Relaxed structures from a DFT study of a Si vacancy near the interface of SiO2 on the polar faces of 4H-SiC

They can include metastable forms and reference structures, such as a clean host or a free molecule. Learned potentials proposed many of the starting structures, and made any amorphous part.

A periodic cell (C91H8O63Si119, charge -2, net moment 2 μB), relaxed in r2SCAN:
281
Lattice="11.0972 0 0 -0.4268 11.089 0 -0.8096 0.6209 25.9901" pbc="T T T"
H 5.15 9.152 0.447
C 4.038 4.572 0.45
C 4.942 1.592 0.637
C 3.095 7.557 0.578
C 7.037 3.841 0.746
C 0.932 5.258 0.667
C 6.172 6.785 0.661
C 8.251 9.016 0.736
C 10.843 0.1 0.778
C 7.953 1.005 0.761
C 1.876 2.359 0.763
C 9.999 3.033 0.783
C 9.167 6.056 0.81
C 0.167 8.28 0.802
C 2.326 10.543 0.775
Si 2.694 5.785 1.145
Si 3.619 2.88 1.228
Si 5.712 5.075 1.28
Si 1.897 8.784 1.332
Si 1.459 0.649 1.395
Si 6.599 2.155 1.356
Si 0.595 3.566 1.388
Si 8.723 4.309 1.39
Si -0.228 6.563 1.425
Si 7.821 7.293 1.353
Si 9.976 9.487 1.396
C 5.284 9.693 1.389
Si 7.062 10.317 1.391
Si 9.629 1.358 1.514
Si 4.011 11.06 1.451
Si 4.635 7.296 1.639
C 5.043 8.711 2.703
C 2.608 5.828 2.988
C 5.87 4.988 3.127
C 6.605 2.168 3.242
C 3.618 2.937 3.156
C 7.863 7.342 3.23
C 1.931 8.823 3.215
C 4.431 0.079 3.306
C 1.471 0.687 3.272
C 9.625 1.423 3.346
C 0.629 3.617 3.262
C 8.753 4.377 3.262
C -0.231 6.599 3.281
C 10.017 9.54 3.273
C 7.129 10.399 3.272
Si 2.371 4.207 3.784
Si 1.548 7.064 3.808
Si 6.624 8.656 3.777
Si 3.628 9.401 3.795
Si 6.188 0.476 3.887
Si 3.165 1.259 3.886
Si 0.223 1.928 3.922
Si 8.307 2.663 3.891
Si 5.303 3.416 3.852
Si 10.466 4.866 3.878
Si 7.43 5.619 3.861
Si 9.581 7.818 3.882
Si 0.644 10.036 3.877
Si 8.785 10.8 3.939
C 2.362 4.161 5.719
C 7.459 5.616 5.75
C 1.514 7.091 5.723
C 6.59 8.595 5.695
C 3.643 9.323 5.71
C 6.186 0.451 5.773
C 3.186 1.211 5.785
C 0.216 1.925 5.803
C 8.31 2.656 5.779
C 5.323 3.405 5.754
C 10.458 4.871 5.767
C 4.491 6.378 5.819
C 9.596 7.83 5.771
C 0.643 10.05 5.777
C 8.755 10.785 5.811
Si 5.712 5.173 6.335
Si 2.836 5.888 6.334
Si 7.865 7.351 6.337
Si 4.893 8.044 6.327
Si 1.941 8.806 6.35
Si 1.493 0.694 6.405
Si 9.597 1.427 6.395
Si 6.593 2.175 6.381
Si 3.622 2.936 6.382
Si 0.669 3.665 6.367
Si 8.74 4.391 6.366
Si -0.188 6.601 6.351
Si 10.034 9.549 6.4
Si 7.026 10.297 6.382
Si 4.048 11.045 6.372
C -0.198 6.606 8.244
C 7.871 7.36 8.231
C 1.49 0.693 8.303
C 9.592 1.42 8.273
C 6.596 2.152 8.273
C 3.626 2.915 8.295
C 0.659 3.653 8.261
C 8.747 4.381 8.257
C 5.753 5.124 8.261
C 2.764 5.864 8.286
C 4.906 8.109 8.273
C 1.93 8.82 8.265
C 10.029 9.556 8.292
C 7.029 10.303 8.289
C 4.047 11.045 8.285
Si 7.005 3.885 8.845
Si 9.174 6.141 8.816
Si 7.886 0.941 8.912
Si 4.893 1.678 8.93
Si 1.924 2.428 8.92
Si 10.056 3.136 8.851
Si 4.05 4.644 8.909
Si 1.074 5.373 8.903
Si 6.168 6.855 8.874
Si 3.212 7.585 8.898
Si 0.221 8.321 8.889
Si 8.308 9.067 8.896
Si 5.321 9.806 8.918
Si 2.346 10.542 8.906
Si -0.651 11.289 8.909
C 10.063 3.117 10.722
C 7 3.866 10.706
C 9.171 6.142 10.678
C 7.89 0.942 10.835
C 1.918 2.43 10.839
C 4.049 4.631 10.835
C 1.059 5.363 10.83
C 6.177 6.852 10.792
C 3.204 7.59 10.826
C 0.208 8.316 10.794
C 8.307 9.066 10.804
C 5.322 9.811 10.839
C 2.338 10.544 10.809
C -0.657 11.295 10.811
C 4.891 1.672 10.875
Si 8.744 4.377 11.108
Si 1.484 0.696 11.413
Si 5.782 5.114 11.391
Si -0.247 6.581 11.395
Si 7.89 7.32 11.387
Si 1.911 8.818 11.417
Si 10.025 9.561 11.397
Si 7.031 10.3 11.444
Si 9.598 1.446 11.454
Si 6.617 2.183 11.454
Si 3.612 2.924 11.498
Si 0.615 3.643 11.458
Si 2.775 5.865 11.452
Si 4.912 8.081 11.459
Si 4.032 11.019 11.48
C 8.75 4.359 12.838
C 1.484 0.695 13.28
C 5.824 5.098 13.286
C -0.277 6.553 13.308
C 7.909 7.29 13.294
C 1.887 8.814 13.302
C 10.025 9.576 13.277
C 7.03 10.297 13.344
C 9.592 1.469 13.448
C 6.628 2.192 13.4
C 0.573 3.642 13.424
C 2.79 5.876 13.371
C 4.926 8.071 13.419
C 4.025 10.998 13.414
C 3.591 2.937 13.475
Si 7.644 5.458 13.809
Si 8.364 2.898 13.892
Si 10.206 4.812 13.863
Si 4.559 6.314 13.932
Si 1.428 7.09 13.901
Si 9.605 7.832 13.854
Si 0.626 10.061 13.892
Si 8.737 10.793 13.943
Si 6.174 0.443 13.972
Si 3.17 1.165 13.973
Si 0.231 1.891 14.006
Si 5.354 3.428 13.971
Si 2.255 4.211 14.045
Si 6.668 8.542 13.969
Si 3.563 9.231 14.038
C 8.728 4.426 15.164
H 1.266 7.167 15.349
O 9.546 7.959 15.491
O 0.679 10.222 15.546
O 6.05 0.437 15.594
O 2.96 1.045 15.611
O 5.508 3.631 15.612
O 4.784 6.172 15.572
O 6.99 8.573 15.61
O 8.74 10.53 15.583
O 0.426 1.668 15.677
O 1.997 4.485 15.67
O 3.329 8.949 15.664
Si 8.489 9.015 16.139
Si 1.534 0.556 16.233
H 8.707 4.465 16.251
Si 5.177 4.919 16.533
H 10.362 1.707 17.126
Si 2.39 5.129 17.108
O 2.429 6.747 17.116
Si 3.071 8.242 17.113
Si 6.201 0.735 17.156
O 7.419 1.776 17.343
O 3.873 4.573 17.429
O 6.263 5.278 17.673
O 8.747 8.943 17.71
O 4.86 1.424 17.77
O 4.531 8.163 17.795
O 1.22 11.503 17.837
O 6.071 10.39 17.868
O 9.978 1.489 17.988
O 2.086 9.103 18.071
O 1.484 4.566 18.327
Si 8.572 2.124 18.42
O 8.7 3.746 18.545
Si 5.566 9.054 18.64
O 8.928 6.455 18.706
Si 8.378 7.967 18.939
Si 1.469 10.319 18.947
O 6.766 8.051 19.049
Si 4.532 2.194 19.165
O 2.969 2.586 19.283
Si 5.86 5.022 19.264
O 5.469 3.464 19.415
Si 8.678 5.055 19.503
O 0.05 10.002 19.642
Si 1.854 3.687 19.656
H 4.808 5.913 19.74
O 8.108 1.422 19.806
O 4.837 9.547 19.979
O 0.493 2.978 20.183
O 7.202 5.215 20.15
O 2.491 10.652 20.181
O 4.941 1.151 20.321
O 9.038 8.564 20.27
O 9.774 4.843 20.66
Si 4.044 10.745 20.698
Si 10.081 9.668 20.817
O 2.404 4.632 20.874
Si 8.634 1.124 21.307
Si -0.543 3.57 21.303
O 9.239 10.961 21.298
O 9.492 2.442 21.725
O 1 6.657 21.742
O -0.243 8.999 22.062
Si 1.624 5.222 22.183
O 4.513 10.618 22.238
O 7.336 0.847 22.253
O 0.393 4.173 22.494
Si 0.165 7.607 22.764
Si 5.589 11.477 23.123
O 9.916 6.782 23.184
O 2.514 5.486 23.494
O 5.187 1.572 23.787
O 1.14 7.909 24.011
O 8.767 4.428 24.082
O 4.098 3.671 24.178
O 3.923 8.171 24.249
O 9.762 2.025 24.32
O 5.054 5.978 24.256
O 6.648 8.265 24.269
O 2.383 10.107 24.346
O 8.638 10.405 24.347
O 2.6 1.567 24.365
O 6.055 10.648 24.417
O -0.02 11.206 24.364
Si 9.522 5.852 24.454
Si 3.672 5.143 24.596
Si 4.057 2.188 24.749
Si 5.3 7.492 24.818
Si 2.436 8.542 24.773
Si 7.261 9.677 24.887
Si 1.491 11.302 24.93
Si 9.612 11.619 24.913
Si 8.778 3.101 25.06
O -0.163 5.609 25.233
O 7.452 2.074 25.34
O 8.497 6.747 25.339
H 6.272 4.443 25.642
H 0.983 2.995 25.659
H -0.666 8.865 25.696

A periodic cell (C91H8O63Si119, charge -2, net moment 2 μB), relaxed in r2SCAN:
281
Lattice="11.0972 0 0 -0.4268 11.089 0 -0.8096 0.6209 25.9901" pbc="T T T"
C 4.064 4.615 0.465
C 0.924 5.264 0.585
C 3.157 7.579 0.644
C 4.918 1.613 0.66
C 6.144 6.853 0.713
C 8.266 9.024 0.719
C 10.835 0.11 0.771
C 7.923 1.035 0.764
C 1.876 2.373 0.76
C 9.972 3.047 0.769
C 9.167 6.062 0.815
C 0.18 8.279 0.812
C 2.303 10.529 0.775
C 6.977 3.914 0.866
C 5.278 9.753 0.864
Si 2.651 5.746 1.179
Si 3.611 2.918 1.251
Si 7.01 10.306 1.299
Si 1.456 0.655 1.387
Si 6.562 2.181 1.384
Si 0.591 3.592 1.353
Si 8.71 4.322 1.407
Si 5.657 5.165 1.367
Si -0.202 6.552 1.41
Si 7.844 7.313 1.365
Si 4.836 7.999 1.411
Si 1.9 8.763 1.379
Si 9.985 9.49 1.388
Si 4.017 11.015 1.386
Si 9.613 1.367 1.496
C 3.608 2.941 3.17
C 0.593 3.64 3.227
C 7.886 7.336 3.244
C 7.028 10.322 3.211
C 1.472 0.669 3.263
C 9.598 1.4 3.333
C 6.561 2.193 3.267
C 8.707 4.363 3.277
C 5.615 5.29 3.314
C -0.244 6.554 3.271
C 4.883 7.882 3.336
C 1.917 8.747 3.26
C 10.011 9.524 3.267
C 4.033 10.997 3.264
Si 2.317 4.388 3.696
Si 1.551 6.895 3.842
Si 6.154 0.444 3.869
Si 3.187 1.209 3.852
Si 0.228 1.93 3.9
Si 8.285 2.644 3.892
Si 5.255 3.46 3.869
Si 10.435 4.851 3.878
Si 7.432 5.625 3.868
Si 9.608 7.797 3.879
Si 6.6 8.565 3.852
Si 3.605 9.23 3.893
Si 0.649 10.002 3.881
Si 8.737 10.76 3.897
C 4.851 6.472 4.022
C 4.553 6.381 5.566
C 2.359 4.128 5.727
C 6.178 0.428 5.767
C 3.196 1.184 5.763
C 0.215 1.914 5.787
C 8.305 2.644 5.779
C 5.317 3.398 5.767
C 10.461 4.861 5.768
C 7.472 5.609 5.759
C 1.489 7.102 5.778
C 9.6 7.819 5.773
C 6.619 8.587 5.751
C 3.616 9.306 5.785
C 0.636 10.043 5.782
C 8.741 10.771 5.785
Si 5.755 5.13 6.342
Si 2.79 5.857 6.273
Si 1.494 0.685 6.389
Si 9.599 1.414 6.376
Si 6.59 2.154 6.374
Si 3.602 2.915 6.375
Si 0.679 3.647 6.357
Si 8.755 4.374 6.367
Si -0.193 6.594 6.365
Si 7.888 7.341 6.364
Si 4.913 8.081 6.354
Si 1.908 8.799 6.393
Si 10.029 9.541 6.391
Si 7.034 10.297 6.393
Si 4.04 11.036 6.384
C 5.74 5.132 8.24
C 2.801 5.863 8.242
C 1.493 0.686 8.296
C 9.595 1.408 8.263
C 6.596 2.141 8.268
C 3.631 2.898 8.295
C 0.659 3.644 8.259
C 8.747 4.371 8.257
C -0.2 6.593 8.258
C 7.882 7.346 8.25
C 4.905 8.072 8.263
C 1.923 8.815 8.297
C 10.027 9.549 8.29
C 7.031 10.296 8.295
C 4.048 11.035 8.295
Si 10.06 3.125 8.847
Si 7.007 3.874 8.831
Si 9.182 6.125 8.83
Si 7.891 0.935 8.912
Si 4.896 1.667 8.935
Si 1.925 2.419 8.915
Si 4.048 4.625 8.9
Si 1.084 5.364 8.881
Si 6.181 6.845 8.884
Si 3.205 7.575 8.9
Si 0.215 8.312 8.898
Si 8.314 9.061 8.903
Si 5.322 9.797 8.913
Si 2.345 10.538 8.915
Si -0.647 11.281 8.904
C 10.065 3.108 10.72
C 6.998 3.863 10.693
C 9.175 6.131 10.688
C 7.893 0.936 10.835
C 1.922 2.421 10.836
C 4.053 4.623 10.826
C 1.073 5.358 10.815
C 6.181 6.842 10.793
C 3.208 7.58 10.825
C 0.207 8.309 10.801
C 8.31 9.059 10.808
C 5.323 9.795 10.831
C 2.34 10.54 10.815
C -0.654 11.287 10.809
C 4.896 1.661 10.878
Si 8.746 4.366 11.107
Si 1.486 0.69 11.414
Si 5.783 5.105 11.39
Si -0.24 6.572 11.393
Si 7.896 7.311 11.392
Si 1.912 8.812 11.418
Si 10.028 9.556 11.401
Si 7.034 10.292 11.443
Si 9.602 1.439 11.454
Si 6.619 2.177 11.451
Si 3.615 2.914 11.495
Si 0.621 3.636 11.45
Si 2.781 5.856 11.451
Si 4.914 8.071 11.462
Si 4.035 11.01 11.48
C 8.75 4.348 12.836
C 1.488 0.688 13.28
C 5.827 5.091 13.282
C -0.271 6.543 13.306
C 7.913 7.282 13.297
C 1.891 8.806 13.303
C 10.029 9.569 13.279
C 7.033 10.29 13.341
C 9.597 1.463 13.447
C 6.632 2.187 13.396
C 0.578 3.637 13.419
C 2.796 5.869 13.369
C 4.931 8.064 13.418
C 4.031 10.99 13.412
C 3.595 2.931 13.473
Si 7.648 5.449 13.808
Si 8.368 2.889 13.893
Si 10.209 4.804 13.859
Si 4.565 6.308 13.93
Si 1.433 7.082 13.902
Si 9.61 7.824 13.855
Si 0.631 10.055 13.894
Si 8.741 10.788 13.942
Si 6.179 0.438 13.97
Si 3.175 1.157 13.971
Si 0.237 1.885 14.003
Si 5.359 3.422 13.969
Si 2.26 4.205 14.045
Si 6.673 8.536 13.971
Si 3.568 9.226 14.038
C 8.732 4.419 15.162
H 1.272 7.156 15.35
O 9.551 7.953 15.491
O 0.684 10.219 15.547
O 6.059 0.441 15.591
O 2.969 1.037 15.609
O 5.517 3.629 15.609
O 4.797 6.171 15.567
O 6.998 8.57 15.611
O 8.744 10.526 15.58
O 0.439 1.668 15.673
O 2.008 4.483 15.67
O 3.337 8.951 15.664
Si 8.497 9.012 16.14
Si 1.543 0.552 16.233
H 8.713 4.46 16.248
Si 5.192 4.92 16.53
H 10.387 1.732 17.1
Si 2.406 5.133 17.106
O 2.446 6.75 17.108
Si 3.085 8.246 17.116
Si 6.219 0.742 17.152
O 7.439 1.784 17.329
O 3.889 4.576 17.425
O 6.282 5.284 17.665
O 8.763 8.95 17.71
O 4.879 1.433 17.766
O 4.548 8.17 17.791
O 1.231 11.502 17.837
O 6.091 10.396 17.862
O 10.003 1.51 17.96
O 2.098 9.103 18.076
O 1.503 4.58 18.33
Si 8.598 2.139 18.401
O 8.72 3.761 18.53
Si 5.584 9.062 18.637
O 8.951 6.467 18.703
Si 8.398 7.977 18.944
O 6.784 8.06 19.049
Si 1.481 10.321 18.952
Si 4.555 2.205 19.16
O 2.996 2.609 19.285
Si 5.887 5.028 19.258
O 5.502 3.469 19.405
Si 8.706 5.064 19.496
Si 1.879 3.707 19.663
H 4.833 5.916 19.736
O 0.066 10.008 19.658
O 8.145 1.432 19.785
O 4.851 9.556 19.971
O 7.229 5.224 20.143
O 0.524 2.986 20.183
O 2.508 10.662 20.178
O 4.959 1.16 20.314
O 9.058 8.57 20.276
O 9.804 4.851 20.65
Si 4.061 10.755 20.692
Si -1 9.674 20.834
O 2.417 4.66 20.88
Si 8.656 1.144 21.292
Si -0.513 3.58 21.3
O 9.244 10.966 21.303
O 9.522 2.452 21.713
O 0.999 6.667 21.782
O -0.228 9.009 22.084
O 7.339 0.907 22.215
Si 1.643 5.236 22.204
O 4.535 10.631 22.229
O 0.416 4.177 22.498
Si 0.144 7.608 22.796
Si 5.612 11.508 23.097
O 9.86 6.811 23.16
O 2.552 5.497 23.501
O 5.183 1.556 23.806
O 8.697 4.437 24.053
O 1.097 7.874 24.075
O 4.106 3.674 24.197
O 9.677 2.019 24.316
O 5.095 5.981 24.293
O 3.9 8.147 24.271
O 6.637 8.262 24.286
O 2.328 10.071 24.326
O 8.689 10.371 24.34
O 6.147 10.664 24.344
O -0.023 11.269 24.339
O 2.62 1.547 24.378
Si 9.474 5.854 24.42
Si 3.701 5.154 24.618
Si 4.063 2.191 24.772
Si 5.293 7.501 24.84
Si 2.408 8.521 24.807
Si 7.3 9.667 24.868
Si 1.48 11.292 24.929
Si 9.606 11.632 24.907
Si 8.717 3.123 25.048
O -0.203 5.57 25.149
O 7.358 2.156 25.344
O 8.475 6.742 25.342
H 0.998 3.002 25.654
H -0.633 8.872 25.706
H 6.155 4.569 25.761
H 4.423 10.321 25.761

A periodic cell (C91H8O63Si119, charge +2), relaxed in HSE06:
281
Lattice="11.0972 0 0 -0.4268 11.089 0 -0.8096 0.6209 25.9901" pbc="T T T"
C 4.055 4.626 0.474
C 3.164 7.627 0.598
C 4.932 1.623 0.653
C 0.971 5.302 0.732
C 6.163 6.865 0.677
C 8.271 9.036 0.701
C 10.844 0.119 0.773
C 7.953 1.053 0.75
C 1.877 2.383 0.76
C 10.004 3.06 0.815
C 7.015 3.902 0.818
C 9.192 6.072 0.811
C 0.18 8.294 0.8
C 5.299 9.797 0.814
C 2.314 10.563 0.756
Si 2.774 5.858 1.099
Si 3.621 2.883 1.215
Si 5.708 5.151 1.234
Si 7.865 7.328 1.332
Si 4.866 8.051 1.278
Si 1.889 8.825 1.323
Si 7.031 10.323 1.273
Si 1.452 0.662 1.378
Si 6.581 2.178 1.363
Si 0.604 3.583 1.389
Si 8.732 4.331 1.4
Si -0.216 6.592 1.436
Si 9.979 9.506 1.372
Si 4.025 11.032 1.362
Si 9.628 1.368 1.508
C 2.99 5.907 3.147
C 6.564 2.193 3.25
C 3.614 2.873 3.151
C 5.541 5.286 3.21
C 7.9 7.324 3.222
C 4.817 7.809 3.232
C 1.901 8.808 3.218
C 7 10.288 3.198
C 4.04 10.979 3.245
C 1.465 0.668 3.26
C 9.591 1.396 3.343
C 0.645 3.645 3.269
C 8.693 4.386 3.273
C 4.45 6.334 3.319
C -0.158 6.568 3.291
C 9.999 9.524 3.257
Si 5.254 3.434 3.834
Si 2.401 4.141 3.813
Si 7.385 5.646 3.845
Si 1.575 7.084 3.843
Si 6.577 8.508 3.823
Si 6.155 0.433 3.864
Si 3.183 1.146 3.856
Si 0.218 1.907 3.922
Si 8.284 2.648 3.893
Si 10.441 4.86 3.892
Si 9.616 7.806 3.884
Si 3.596 9.23 3.852
Si 0.614 10.03 3.877
Si 8.715 10.741 3.901
C 5.288 3.426 5.734
C 2.381 4.15 5.725
C 7.392 5.62 5.736
C 1.554 7.067 5.739
C 6.567 8.533 5.724
C 3.619 9.255 5.749
C 6.164 0.426 5.75
C 3.189 1.161 5.755
C 0.209 1.906 5.791
C 8.29 2.639 5.767
C 10.436 4.857 5.765
C 9.6 7.802 5.764
C 0.628 10.024 5.77
C 8.718 10.746 5.777
Si 1.482 0.667 6.409
Si 9.579 1.397 6.385
Si 6.587 2.151 6.381
Si 3.612 2.882 6.4
Si 0.639 3.639 6.383
Si 8.716 4.362 6.375
Si 5.734 5.103 6.431
Si -0.201 6.572 6.376
Si 7.876 7.331 6.372
Si 4.898 8.097 6.448
Si 1.909 8.799 6.403
Si 10.014 9.531 6.404
Si 7.008 10.284 6.4
Si 4.045 11.02 6.397
Si 2.759 5.835 6.453
C 9.577 1.393 8.248
C 8.727 4.366 8.24
C -0.2 6.585 8.24
C 7.864 7.336 8.235
C 1.481 0.671 8.288
C 6.576 2.132 8.252
C 3.615 2.886 8.285
C 0.651 3.634 8.25
C 5.719 5.122 8.27
C 2.775 5.844 8.304
C 4.889 8.056 8.292
C 1.913 8.796 8.28
C 10.014 9.537 8.278
C 7.012 10.278 8.28
C 4.036 11.015 8.281
Si 10.041 3.107 8.849
Si 7.001 3.853 8.849
Si 9.169 6.119 8.83
Si 7.876 0.921 8.919
Si 1.909 2.4 8.934
Si 1.047 5.344 8.928
Si 6.179 6.836 8.922
Si 0.199 8.305 8.911
Si 8.302 9.051 8.912
Si 5.314 9.797 8.942
Si 2.331 10.526 8.926
Si -0.663 11.269 8.914
Si 4.883 1.65 8.951
Si 4.034 4.597 8.954
Si 3.184 7.574 8.951
C 10.055 3.096 10.701
C 6.985 3.849 10.686
C 9.167 6.124 10.668
C 7.878 0.924 10.819
C 1.909 2.412 10.827
C 4.04 4.608 10.835
C 1.055 5.344 10.82
C 6.17 6.832 10.796
C 3.195 7.569 10.832
C 0.196 8.297 10.789
C 8.297 9.047 10.794
C 5.311 9.784 10.829
C 2.329 10.525 10.802
C -0.668 11.277 10.794
C 4.88 1.65 10.866
Si 8.737 4.357 11.098
Si 1.472 0.676 11.414
Si 5.776 5.092 11.406
Si -0.255 6.564 11.407
Si 7.889 7.301 11.401
Si 1.896 8.802 11.432
Si 10.015 9.546 11.401
Si 7.024 10.282 11.449
Si 9.588 1.428 11.46
Si 6.607 2.163 11.46
Si 3.601 2.898 11.516
Si 0.604 3.621 11.465
Si 2.766 5.843 11.471
Si 4.904 8.062 11.484
Si 4.021 10.999 11.492
C 8.741 4.338 12.816
C 1.477 0.678 13.261
C 5.821 5.08 13.272
C -0.283 6.531 13.297
C 7.905 7.268 13.284
C 1.878 8.796 13.295
C 10.018 9.558 13.261
C 7.021 10.28 13.327
C 9.584 1.453 13.424
C 6.622 2.177 13.38
C 0.564 3.625 13.404
C 2.786 5.859 13.361
C 4.922 8.055 13.409
C 4.02 10.979 13.403
C 3.583 2.92 13.462
Si 10.195 4.791 13.848
Si 7.642 5.435 13.799
Si 8.357 2.881 13.877
Si 4.558 6.297 13.932
Si 1.422 7.071 13.902
Si 9.599 7.815 13.851
Si 0.618 10.047 13.888
Si 8.731 10.774 13.933
Si 6.17 0.429 13.973
Si 3.161 1.145 13.967
Si 0.226 1.872 13.996
Si 5.35 3.413 13.968
Si 2.244 4.196 14.047
Si 6.668 8.527 13.967
Si 3.555 9.213 14.044
C 8.723 4.405 15.133
H 1.261 7.139 15.347
O 9.544 7.946 15.475
O 0.667 10.217 15.525
O 6.058 0.442 15.581
O 2.95 1.026 15.59
O 0.428 1.658 15.648
O 5.513 3.628 15.591
O 4.796 6.157 15.552
O 6.999 8.561 15.589
O 8.738 10.512 15.557
O 1.979 4.485 15.652
O 3.32 8.929 15.65
Si 8.492 9.003 16.132
Si 1.527 0.544 16.223
H 8.707 4.444 16.218
Si 5.179 4.909 16.527
H 10.4 1.771 17.105
Si 2.388 5.13 17.095
O 2.432 6.744 17.084
Si 3.068 8.238 17.117
Si 6.218 0.742 17.15
O 7.45 1.767 17.317
O 3.866 4.561 17.395
O 6.26 5.271 17.659
O 8.753 8.943 17.696
O 4.887 1.451 17.751
O 4.525 8.181 17.794
O 1.22 11.493 17.819
O 6.066 10.395 17.855
O 10.012 1.538 17.956
O 2.069 9.094 18.056
O 1.491 4.574 18.318
Si 8.601 2.154 18.382
O 8.709 3.776 18.498
Si 5.572 9.061 18.636
O 8.942 6.474 18.704
Si 8.383 7.978 18.934
Si 1.47 10.315 18.933
O 6.774 8.063 19.038
Si 4.545 2.21 19.145
O 2.981 2.59 19.266
Si 5.868 5.032 19.256
O 5.467 3.481 19.419
Si 8.686 5.067 19.477
Si 1.874 3.691 19.635
O 0.058 10.018 19.646
H 4.821 5.933 19.728
O 8.161 1.465 19.781
O 4.862 9.553 19.985
O 7.215 5.219 20.133
O 0.523 2.992 20.188
O 2.502 10.646 20.157
O 4.947 1.16 20.297
O 9.042 8.584 20.265
O 9.778 4.842 20.641
Si 4.05 10.756 20.66
Si 10.081 9.689 20.8
O 2.43 4.643 20.857
Si 8.669 1.16 21.272
Si -0.523 3.587 21.28
O 9.239 10.972 21.309
O 9.537 2.452 21.745
O 1.06 6.695 21.744
Si 1.645 5.235 22.142
O -0.24 9.021 22.063
O 7.352 0.922 22.214
O 4.512 10.661 22.218
O 0.405 4.218 22.48
Si 0.2 7.638 22.73
Si 5.619 11.511 23.046
O 9.988 6.793 23.218
O 2.535 5.483 23.484
O 5.222 1.546 23.842
O 1.155 7.923 24.023
O 8.824 4.481 24.149
O 4.159 3.696 24.244
O 9.746 2.048 24.349
O 5.08 5.999 24.306
O 3.945 8.202 24.267
O 6.7 8.243 24.287
O 2.388 10.138 24.338
O 6.149 10.646 24.305
O -0.006 11.263 24.347
O 2.618 1.607 24.384
O 8.71 10.389 24.354
Si 9.612 5.885 24.481
Si 3.686 5.167 24.561
Si 4.088 2.195 24.744
Si 2.441 8.579 24.724
Si 5.33 7.524 24.787
Si 7.316 9.683 24.827
Si 1.495 11.339 24.898
Si 9.626 11.642 24.893
Si 8.784 3.135 25.07
O -0.076 5.665 25.313
O 7.427 2.165 25.371
O 8.596 6.787 25.38
H 0.978 3.012 25.656
H 6.215 4.527 25.711
H -0.656 8.867 25.696
H 4.458 10.396 25.708
